Relaxed structures: NaCrHfTe4

In NaCrHfTe4, every Cr atom was replaced by Ti, Fe or Ga. Each began in the structure of NaCrHfTe4, and the atoms and the lattice relaxed within its symmetry.

NaCrHfTe4 (Cm), spin-polarized, relaxed in PBEsol (our DFT code):
{"group": "Cm", "cell": {"a": 15.802, "b": 3.952, "c": 6.703, "beta": 98.02}, "sites": [["Cr", "2a", 0.2518, 0.5, 0.8474], ["Hf", "2a", 0.2539, 0, 0.4007], ["Na", "2a", 0.0003, 0, 0.0026], ["Te", "2a", 0.142, 0, 0.6804], ["Te", "2a", 0.155, 0.5, 0.154], ["Te", "2a", 0.3457, 0, 0.0508], ["Te", "2a", 0.3682, 0.5, 0.5777]]}

NaTiHfTe4 (Cm), relaxed in PBEsol (our DFT code):
{"group": "Cm", "cell": {"a": 16.232, "b": 3.874, "c": 6.66, "beta": 97.09}, "sites": [["Hf", "2a", 0.2476, 0.5, 0.6186], ["Na", "2a", 0.499, 0.5, 0.0277], ["Te", "2a", 0.1374, 0, 0.4233], ["Te", "2a", 0.1434, 0.5, 0.9343], ["Te", "2a", 0.354, 0, 0.8323], ["Te", "2a", 0.3546, 0.5, 0.3167], ["Ti", "2a", 0.247, 0, 0.1337]]}

NaFeHfTe4 (Cm), spin-polarized, relaxed in r2SCAN (VASP) (doubtful):
{"group": "Cm", "cell": {"a": 16.886, "b": 3.963, "c": 6.978, "beta": 114.26}, "sites": [["Fe", "2a", 0.2533, 0.5, 0.8338], ["Hf", "2a", 0.2527, 0, 0.3644], ["Na", "2a", 0.0014, 0, 0.1172], ["Te", "2a", 0.1442, 0.5, 0.0757], ["Te", "2a", 0.1455, 0, 0.5913], ["Te", "2a", 0.3519, 0, 0.1065], ["Te", "2a", 0.3679, 0.5, 0.6246]]}

NaFeHfTe4 (Cm), spin-polarized, relaxed in PBEsol (our DFT code):
{"group": "Cm", "cell": {"a": 16.218, "b": 3.767, "c": 6.398, "beta": 107.6}, "sites": [["Fe", "2a", 0.2531, 0, 0.2053], ["Hf", "2a", 0.2431, 0.5, 0.5914], ["Na", "2a", 0.4947, 0.5, 0.8845], ["Te", "2a", 0.1223, 0, 0.3693], ["Te", "2a", 0.1636, 0.5, 0.9455], ["Te", "2a", 0.3415, 0, 0.9137], ["Te", "2a", 0.3647, 0.5, 0.3768]]}

NaGaHfTe4 (Cm), unstable to distortion according to a learned potential, relaxed in PBEsol (our DFT code):
{"group": "Cm", "cell": {"a": 15.669, "b": 3.895, "c": 7.306, "beta": 99.63}, "sites": [["Ga", "2a", 0.2289, 0, 0.8121], ["Hf", "2a", 0.2596, 0.5, 0.3597], ["Na", "2a", 0.495, 0.5, 0.0801], ["Te", "2a", 0.1378, 0, 0.4631], ["Te", "2a", 0.1481, 0.5, 0.0031], ["Te", "2a", 0.3435, 0.5, 0.7393], ["Te", "2a", 0.3703, 0, 0.256]]}

NaTiHfTe4 (Cm), held on the lattice of NaCrHfTe4, spin-polarized, relaxed in r2SCAN (our DFT code):
{"group": "Cm", "cell": {"a": 15.771, "b": 4.059, "c": 6.916, "beta": 96.83}, "sites": [["Hf", "2a", 0.2471, 0.5, 0.6178], ["Na", "2a", 0.4986, 0.5, 0.0261], ["Te", "2a", 0.137, 0, 0.4309], ["Te", "2a", 0.1439, 0.5, 0.9372], ["Te", "2a", 0.3538, 0, 0.8233], ["Te", "2a", 0.3547, 0.5, 0.3165], ["Ti", "2a", 0.248, 0, 0.1347]]}

NaTiHfTe4 (Cm), held on the lattice of NaCrHfTe4, spin-polarized, relaxed in PBEsol (our DFT code):
{"group": "Cm", "cell": {"a": 15.802, "b": 3.961, "c": 6.689, "beta": 98.18}, "sites": [["Hf", "2a", 0.2476, 0.5, 0.6178], ["Na", "2a", 0.4989, 0.5, 0.022], ["Te", "2a", 0.1354, 0, 0.4227], ["Te", "2a", 0.1425, 0.5, 0.9323], ["Te", "2a", 0.3547, 0, 0.8346], ["Te", "2a", 0.3568, 0.5, 0.3205], ["Ti", "2a", 0.2471, 0, 0.1366]]}
